Relaxed structures from a DFT study of a stack of amorphous HfO2 on amorphous SiO2

They can include metastable forms and reference structures, such as a clean host or a free molecule. Learned potentials proposed many of the starting structures, and made any amorphous part.

A periodic cell (Hf40O150Si35), relaxed in r2SCAN:
225
Lattice="11 0 0 0 11 0 0 0 24.3671" pbc="T T T"
O 7.039 3.704 0.073
Si 7.991 2.383 0.187
Hf 8.046 7.362 0.16
Hf 3.327 10.772 0.218
O 1.216 3.274 0.565
O 0.819 8.743 0.586
O 7.016 1.27 0.922
Hf 4.34 7.609 0.9
O 9.307 2.808 1.081
Hf 10.603 4.616 1.155
O 6.253 8.018 1.226
O 1.652 0.28 1.267
O 9.044 8.726 1.405
Hf 10.827 10.42 1.396
O 8.725 5.839 1.5
Hf 7.263 10.094 1.478
O 3.994 0.904 1.865
O 3.457 9.292 1.87
O 9.004 0.154 1.98
Hf 2.24 2.112 2.068
O 0.66 5.871 2.283
O 4.162 3.388 2.519
O 3.45 6.715 2.471
Hf 5.656 1.965 2.696
O 0.159 1.386 2.901
O 5.84 10.803 2.928
O 7.377 3.023 2.975
O 0.202 9.144 3.01
Hf 9.238 1.888 3.109
O 9.821 4.126 3.231
Hf 7.908 4.979 3.222
Hf 1.631 7.638 3.211
O 7.54 9.136 3.299
O 1.512 3.459 3.407
Hf 9.336 8.285 3.411
Hf 3.731 10.464 3.497
O 5.985 5.508 3.636
Hf 4.015 5.097 3.674
O 2.546 1.014 3.916
Hf 0.393 4.989 4.333
O 8.355 6.67 4.341
O 8.176 0.596 4.363
O 10.924 7.105 4.402
O 2.756 8.766 4.457
O 5.356 1.7 4.627
O 2.198 5.985 4.586
Hf 6.677 10.098 4.849
Hf 1.124 1.972 4.994
O 10.004 2.319 5.167
O 4.688 10.182 5.218
O 3.884 3.888 5.316
O 9.276 9.097 5.31
O 7.654 4.425 5.447
O 6.152 8.17 5.446
O 4.483 6.29 5.573
O 0.293 0.156 5.686
Hf 6.548 6.22 5.713
O 1.281 3.876 5.821
O 10.187 5.299 6.033
Hf 9.207 0.332 6.074
Hf 4.125 8.37 6.124
Hf 9.836 7.303 6.216
Hf 4.456 2.206 6.338
O 2.432 1.641 6.61
Hf 9.097 3.611 6.577
Hf 2.761 5.157 6.584
O 7.302 10.643 6.697
O 8.383 1.826 7.15
O 8.059 6.803 7.066
O 0.471 8.034 7.127
Hf 0.831 10.075 7.239
O 2.782 9.718 7.34
O 3.157 7.025 7.447
O 4.892 0.562 7.528
O 5.928 2.889 7.585
O 9.804 10.306 7.763
O 3.432 3.688 7.931
O 5.088 8.744 7.886
O 0.004 3.047 7.997
O 1.264 5.502 8.03
O 5.844 5.77 8.05
Hf 6.774 0.976 8.222
Hf 1.833 2.247 8.496
O 8.799 4.242 8.486
O 0.889 0.465 8.692
Hf 1.678 7.409 8.794
Hf 7.799 6.037 8.949
Hf 4.029 10.337 8.938
Hf 5.12 4.007 9.23
Hf 10.828 4.627 9.229
O 9.799 6.494 9.251
Hf 4.908 7.367 9.326
O 3.333 1.272 9.492
O 8.439 1.121 9.643
O 0.432 8.94 9.58
O 6.1 10.445 9.586
O 3.191 8.484 9.659
Hf 10.091 10.802 9.732
O 6.941 7.598 9.806
O 3.804 5.78 9.91
O 5.972 2.202 10.04
O 6.874 4.633 10.188
O 1.394 3.534 10.264
O 1.08 6.271 10.501
Hf 7.98 2.915 10.568
O 9.062 9.265 10.65
O 9.845 3.704 10.89
Hf 10.416 7.676 10.892
O 3.999 3.635 11.002
Hf 7.055 9.353 10.991
O 10.833 0.901 11.146
O 5.127 8.321 11.285
O 3.895 10.576 11.252
Hf 4.2 1.661 11.378
Hf 2.601 5.062 11.44
Hf 0.279 2.618 11.887
O 8.986 6.636 11.906
Si 4.183 9.297 12.195
O 7.347 10.888 12.162
O 2.376 1.883 12.327
O 7.851 2.438 12.432
O 0.357 7.933 12.574
O 5.43 1.559 12.899
Si 6.997 1.189 13.043
O 1.045 4.356 12.96
O 3.493 5.909 12.99
O 7.269 8.211 12.982
O 2.932 8.689 13.015
Si 8.405 7.059 13.329
O 5.218 9.74 13.4
Si 1.859 1.435 13.833
O 0.332 1.922 13.773
O 1.991 10.864 14.001
Si 0.066 7.632 14.123
Si 6.168 8.673 14.147
O 7.717 5.868 14.171
O 9.659 4.172 14.252
O 9.461 7.809 14.313
Si 0.256 4.581 14.41
Si 4.326 6.044 14.361
O 5.364 7.311 14.409
Si 2.318 9.355 14.377
O 7.436 0.921 14.577
O 5.074 4.616 14.591
O 0.444 6.163 14.637
O 2.808 2.183 14.884
O 0.981 8.666 14.95
Si 8.417 4.763 15.139
O 7.044 9.388 15.306
O 3.411 9.309 15.566
O 7.232 3.812 15.741
O 3.47 6.295 15.735
O 0.718 3.904 15.803
Si 7.657 10.86 15.753
Si 5.614 3.918 15.959
O 4.953 2.465 16.272
O 9.204 10.914 16.264
Si 3.401 2.017 16.376
O 9.151 5.448 16.405
O 0.303 1.457 16.844
O 3.097 0.529 16.898
Si 3.361 9.957 17.045
O 6.822 0.294 17.059
Si 0.897 2.97 17.105
O 5.081 4.84 17.205
Si 4.208 6.221 17.186
O 2.5 2.942 17.362
O 5.322 7.372 17.429
Si 10.009 0.675 17.457
O 4.761 9.851 17.761
Si 8.945 5.735 17.973
O 2.353 9.102 17.974
O 9.148 1.828 18.24
O 7.631 6.582 18.19
Si 6.169 10.395 18.21
O 3.101 6.506 18.335
O 0.16 3.497 18.457
O 10.21 6.563 18.519
Si 6.447 7.544 18.581
O 7.022 9.061 18.557
O 10.391 10.604 18.616
O 8.712 4.36 18.781
Si 2.601 7.898 19.042
Si 9.693 3.123 19.065
O 5.978 0.295 19.515
O 1.225 7.609 19.773
Si 10.681 7.239 19.9
O 5.906 7.127 20.054
Si 9.899 10.217 20.117
O 3.653 8.396 20.186
O 9.875 8.608 20.238
O 8.423 10.784 20.434
Si 7.025 0.537 20.7
O 9.688 2.883 20.681
O 7.214 2.124 20.812
O 10.481 6.174 21.111
Si 4.729 7.569 21.079
O 10.905 10.899 21.192
Si 8.374 2.878 21.64
O 3.941 6.294 21.691
O 7.83 4.35 22.014
O 6.345 10.991 22.05
O 5.417 8.511 22.228
Si 0.427 0.342 22.648
O 0.991 1.88 22.6
O 1.031 7.515 22.644
O 5.211 4.24 22.654
Si 10.664 6.584 22.672
O 2.599 4.125 22.769
Si 3.883 5.156 22.862
O 8.556 2.065 23.049
Si 6.147 9.733 23.01
O 1.731 10.294 22.963
Si 6.696 4.647 23.147
O 9.422 7.455 23.156
Si 1.981 2.813 23.506
O 6.773 6.178 23.566
Si 1.595 8.691 23.563
O 10.774 5.333 23.705
O 3.196 8.626 23.845
O 7.516 9.341 23.785
O 10.449 0.045 23.87
O 3.115 1.805 24.085
O 3.934 5.931 24.272
O 5.279 10.258 24.296

A periodic cell (Hf40O150Si35), relaxed in HSE06:
225
Lattice="11 0 0 0 11 0 0 0 24.3671" pbc="T T T"
O 7.023 3.694 0.068
Si 7.982 2.383 0.187
Hf 8.037 7.36 0.156
Hf 3.328 10.775 0.22
O 1.201 3.276 0.559
O 0.806 8.76 0.567
O 7.017 1.272 0.93
Hf 4.332 7.61 0.894
O 9.295 2.816 1.076
Hf 10.591 4.625 1.149
O 6.244 8.023 1.213
O 1.659 0.274 1.275
O 9.024 8.722 1.405
Hf 10.832 10.424 1.387
O 8.723 5.84 1.506
Hf 7.262 10.093 1.479
O 3.995 0.91 1.867
O 3.475 9.302 1.859
O 9.007 0.151 1.971
Hf 2.237 2.112 2.062
O 0.658 5.865 2.287
O 4.163 3.396 2.528
O 3.446 6.717 2.468
Hf 5.65 1.968 2.701
O 0.153 1.38 2.896
O 5.839 10.809 2.929
O 7.375 3.023 2.977
O 0.198 9.13 2.991
Hf 9.236 1.883 3.099
O 9.82 4.123 3.223
Hf 7.91 4.972 3.23
Hf 1.628 7.63 3.22
O 7.536 9.144 3.3
O 1.503 3.45 3.405
Hf 9.332 8.292 3.41
Hf 3.728 10.468 3.491
O 5.991 5.516 3.64
Hf 4.021 5.105 3.679
O 2.541 1.017 3.909
Hf 0.396 4.984 4.322
O 8.352 6.679 4.34
O 8.182 0.595 4.359
O 10.921 7.102 4.395
O 2.757 8.768 4.446
O 5.344 1.699 4.628
O 2.199 5.982 4.584
Hf 6.673 10.106 4.846
Hf 1.122 1.97 4.989
O 10.002 2.32 5.162
O 4.684 10.176 5.207
O 3.89 3.899 5.323
O 9.284 9.093 5.308
O 7.662 4.436 5.438
O 6.15 8.181 5.454
O 4.488 6.299 5.57
O 0.289 0.165 5.694
Hf 6.555 6.236 5.699
O 1.282 3.876 5.813
O 10.191 5.298 6.015
Hf 9.204 0.343 6.075
Hf 4.122 8.376 6.126
Hf 9.835 7.298 6.206
Hf 4.452 2.211 6.342
O 2.43 1.648 6.611
Hf 9.102 3.618 6.572
Hf 2.757 5.156 6.582
O 7.305 10.659 6.688
O 8.382 1.838 7.147
O 8.065 6.792 7.064
O 0.462 8.039 7.125
Hf 0.823 10.079 7.242
O 2.773 9.709 7.345
O 3.158 7.02 7.444
O 4.89 0.566 7.529
O 5.921 2.888 7.59
O 9.807 10.323 7.764
O 3.432 3.688 7.933
O 5.079 8.745 7.888
O 0.017 3.054 8.008
O 1.262 5.511 8.027
O 5.844 5.772 8.071
Hf 6.771 0.981 8.222
Hf 1.837 2.248 8.499
O 8.817 4.259 8.474
O 0.892 0.467 8.694
Hf 1.678 7.415 8.785
Hf 4.03 10.335 8.937
Hf 7.801 6.035 8.95
Hf 5.123 4.008 9.235
Hf 10.834 4.634 9.236
O 9.798 6.494 9.268
Hf 4.909 7.367 9.328
O 3.334 1.27 9.501
O 8.435 1.121 9.639
O 0.431 8.942 9.576
O 6.1 10.446 9.58
O 3.194 8.482 9.657
Hf 10.096 10.811 9.734
O 6.937 7.598 9.804
O 3.818 5.778 9.924
O 5.975 2.205 10.042
O 6.888 4.622 10.181
O 1.397 3.543 10.274
O 1.087 6.276 10.493
Hf 7.983 2.905 10.575
O 9.068 9.271 10.646
O 9.848 3.697 10.884
Hf 10.419 7.681 10.893
O 3.998 3.633 11.004
Hf 7.057 9.353 10.983
O 10.828 0.913 11.145
O 5.129 8.332 11.284
O 3.901 10.578 11.256
Hf 4.199 1.661 11.385
Hf 2.609 5.068 11.443
Hf 0.284 2.624 11.891
O 8.986 6.644 11.901
Si 4.186 9.302 12.199
O 7.345 10.88 12.16
O 2.377 1.884 12.342
O 7.857 2.424 12.434
O 0.361 7.91 12.578
O 5.439 1.554 12.895
Si 7.002 1.179 13.041
O 1.036 4.358 12.97
O 3.499 5.904 13
O 7.271 8.206 12.975
O 2.932 8.704 13.017
Si 8.406 7.057 13.323
O 5.22 9.734 13.405
Si 1.847 1.431 13.841
O 0.33 1.938 13.778
O 1.941 10.858 13.989
Si 0.064 7.619 14.124
Si 6.176 8.669 14.142
O 7.721 5.861 14.157
O 9.656 4.17 14.279
O 9.461 7.802 14.306
Si 0.252 4.574 14.423
Si 4.335 6.045 14.367
O 5.373 7.31 14.408
Si 2.3 9.361 14.372
O 7.446 0.909 14.571
O 5.076 4.617 14.601
O 0.435 6.154 14.649
O 2.804 2.146 14.903
O 0.976 8.653 14.947
Si 8.41 4.773 15.146
O 7.06 9.381 15.292
O 3.384 9.342 15.565
O 7.229 3.821 15.746
O 3.491 6.302 15.744
Si 7.669 10.85 15.744
O 0.717 3.902 15.815
Si 5.612 3.917 15.965
O 4.95 2.466 16.273
O 9.211 10.913 16.263
Si 3.403 2.012 16.393
O 9.121 5.482 16.408
O 0.307 1.457 16.845
O 3.113 0.536 16.948
O 6.826 0.275 17.045
Si 0.901 2.966 17.113
Si 3.359 9.961 17.053
O 5.077 4.827 17.213
Si 4.224 6.216 17.193
O 2.502 2.943 17.367
O 5.355 7.345 17.439
Si 10.017 0.674 17.455
O 4.772 9.822 17.737
Si 8.954 5.737 17.983
O 2.36 9.104 17.985
O 9.157 1.823 18.238
Si 6.171 10.381 18.195
O 3.119 6.514 18.336
O 7.655 6.582 18.261
O 0.169 3.479 18.471
O 10.228 6.552 18.52
Si 6.458 7.539 18.603
O 7.023 9.055 18.562
O 10.402 10.607 18.612
O 8.728 4.349 18.764
Si 2.609 7.897 19.046
Si 9.698 3.114 19.066
O 5.981 0.29 19.492
O 1.236 7.595 19.769
Si 10.692 7.238 19.897
O 5.903 7.136 20.07
Si 9.908 10.218 20.109
O 3.651 8.394 20.196
O 9.896 8.611 20.225
O 8.428 10.777 20.415
Si 7.026 0.519 20.68
O 9.671 2.879 20.681
O 7.207 2.103 20.811
O 10.482 6.183 21.113
Si 4.721 7.564 21.088
O 10.904 10.903 21.189
Si 8.358 2.866 21.637
O 3.935 6.286 21.687
O 7.808 4.334 22.007
O 6.344 10.955 22.016
O 5.403 8.493 22.249
Si 0.436 0.349 22.639
O 1.005 1.883 22.587
O 1.019 7.534 22.638
O 5.2 4.238 22.655
Si 10.658 6.598 22.671
O 2.596 4.124 22.773
Si 3.877 5.154 22.86
O 8.541 2.063 23.05
Si 6.141 9.725 23.003
O 1.737 10.302 22.953
Si 6.684 4.637 23.144
O 9.41 7.457 23.151
Si 1.974 2.817 23.508
O 6.774 6.162 23.571
Si 1.589 8.705 23.553
O 10.773 5.355 23.709
O 7.505 9.338 23.785
O 10.466 0.062 23.864
O 3.183 8.633 23.851
O 3.099 1.816 24.108
O 3.928 5.936 24.263
O 5.275 10.275 24.274
